Relaxed crystal structures

La6Ir2O (P21/c), relaxed in r2SCAN:
{"group": "P2_1/c", "cell": {"a": 6.713, "b": 7.318, "c": 11.991, "beta": 122.04}, "sites": [["La", "4e", 0.1133, 0.179, 0.438], ["La", "4e", 0.2525, 0.6581, 0.4313], ["La", "4e", 0.3652, 0.0481, 0.2366], ["Ir", "4e", 0.1817, 0.1083, 0.7352], ["O", "2a", 0, 0, 0]]}

LaZrIr (P4/nmm), relaxed in r2SCAN:
{"group": "P4/nmm", "origin": 2, "cell": {"a": 4.721, "c": 6.693}, "sites": [["La", "2c", 0.25, 0.25, 0.3776], ["Zr", "2a", 0.75, 0.25, 0], ["Ir", "2c", 0.25, 0.25, 0.8013]]}

LaZrIr (P4/nmm), relaxed in PBEsol:
{"group": "P4/nmm", "origin": 2, "cell": {"a": 4.656, "c": 6.669}, "sites": [["La", "2c", 0.25, 0.25, 0.3761], ["Zr", "2a", 0.75, 0.25, 0], ["Ir", "2c", 0.25, 0.25, 0.8004]]}

La3Ir2Zn3 (Cmcm), relaxed in r2SCAN:
{"group": "Cmcm", "cell": {"a": 4.126, "b": 10.692, "c": 16.467}, "sites": [["La", "4c", 0, 0.1621, 0.25], ["La", "8f", 0, 0.4371, 0.1028], ["Ir", "8f", 0, 0.2695, 0.6167], ["Zn", "4c", 0, 0.8662, 0.25], ["Zn", "8f", 0, 0.161, 0.0327]]}

La6Ir3Sn (P21/m), relaxed in r2SCAN:
{"group": "P2_1/m", "cell": {"a": 11.89, "b": 4.361, "c": 12.377, "beta": 107.76}, "sites": [["La", "2e", 0.0347, 0.25, 0.3964], ["La", "2e", 0.1046, 0.25, 0.9451], ["La", "2e", 0.3635, 0.25, 0.5397], ["La", "2e", 0.5797, 0.25, 0.9134], ["La", "2e", 0.7136, 0.25, 0.2344], ["La", "2e", 0.7872, 0.25, 0.7386], ["Ir", "2e", 0.0438, 0.25, 0.1654], ["Ir", "2e", 0.3413, 0.25, 0.9154], ["Ir", "2e", 0.8166, 0.25, 0.5018], ["Sn", "2e", 0.4469, 0.25, 0.3023]]}

La6Ir3Sn (I4/mcm), relaxed in r2SCAN:
{"group": "I4/mcm", "cell": {"a": 12.602, "c": 14.173}, "sites": [["La", "32m", 0.0748, 0.2211, 0.1455], ["La", "8h", 0.1728, 0.6728, 0], ["La", "8g", 0, 0.5, 0.1344], ["Ir", "16l", 0.1778, 0.6778, 0.1913], ["Ir", "8h", 0.625, 0.125, 0], ["Sn", "4c", 0, 0, 0], ["Sn", "4a", 0, 0, 0.25]]}

La5IrSe4 (I4/mmm), relaxed in r2SCAN:
{"group": "I4/mmm", "cell": {"a": 4.326, "c": 30.253}, "sites": [["La", "2a", 0, 0, 0], ["La", "4e", 0, 0, 0.2033], ["La", "4e", 0, 0, 0.4086], ["Ir", "2b", 0, 0, 0.5], ["Se", "4e", 0, 0, 0.1018], ["Se", "4e", 0, 0, 0.3048]]}

La5IrSe4 (I4/m), relaxed in r2SCAN:
{"group": "I4/m", "cell": {"a": 9.612, "c": 6.211}, "sites": [["La", "2b", 0, 0, 0.5], ["La", "8h", 0.2799, 0.0944, 0], ["Ir", "2a", 0, 0, 0], ["Se", "8h", 0.195, 0.4066, 0]]}

SrLaIr (P21/m), relaxed in r2SCAN:
{"group": "P2_1/m", "cell": {"a": 5.554, "b": 4.667, "c": 7.674, "beta": 104.18}, "sites": [["Sr", "2e", 0.252, 0.25, 0.4286], ["La", "2e", 0.2351, 0.25, 0.9399], ["Ir", "2e", 0.6985, 0.25, 0.8147]]}

SrLaIr (Pnma), relaxed in r2SCAN:
{"group": "Pnma", "cell": {"a": 8.583, "b": 4.601, "c": 8.765}, "sites": [["Sr", "4c", 0.0248, 0.25, 0.6707], ["La", "4c", 0.1571, 0.25, 0.0714], ["Ir", "4c", 0.7947, 0.25, 0.1055]]}

LaZrIr (Cmcm), relaxed in r2SCAN:
{"group": "Cmcm", "cell": {"a": 3.638, "b": 12.106, "c": 6.658}, "sites": [["La", "4c", 0, 0.2901, 0.25], ["Zr", "4a", 0, 0, 0], ["Ir", "4c", 0, 0.5979, 0.25]]}
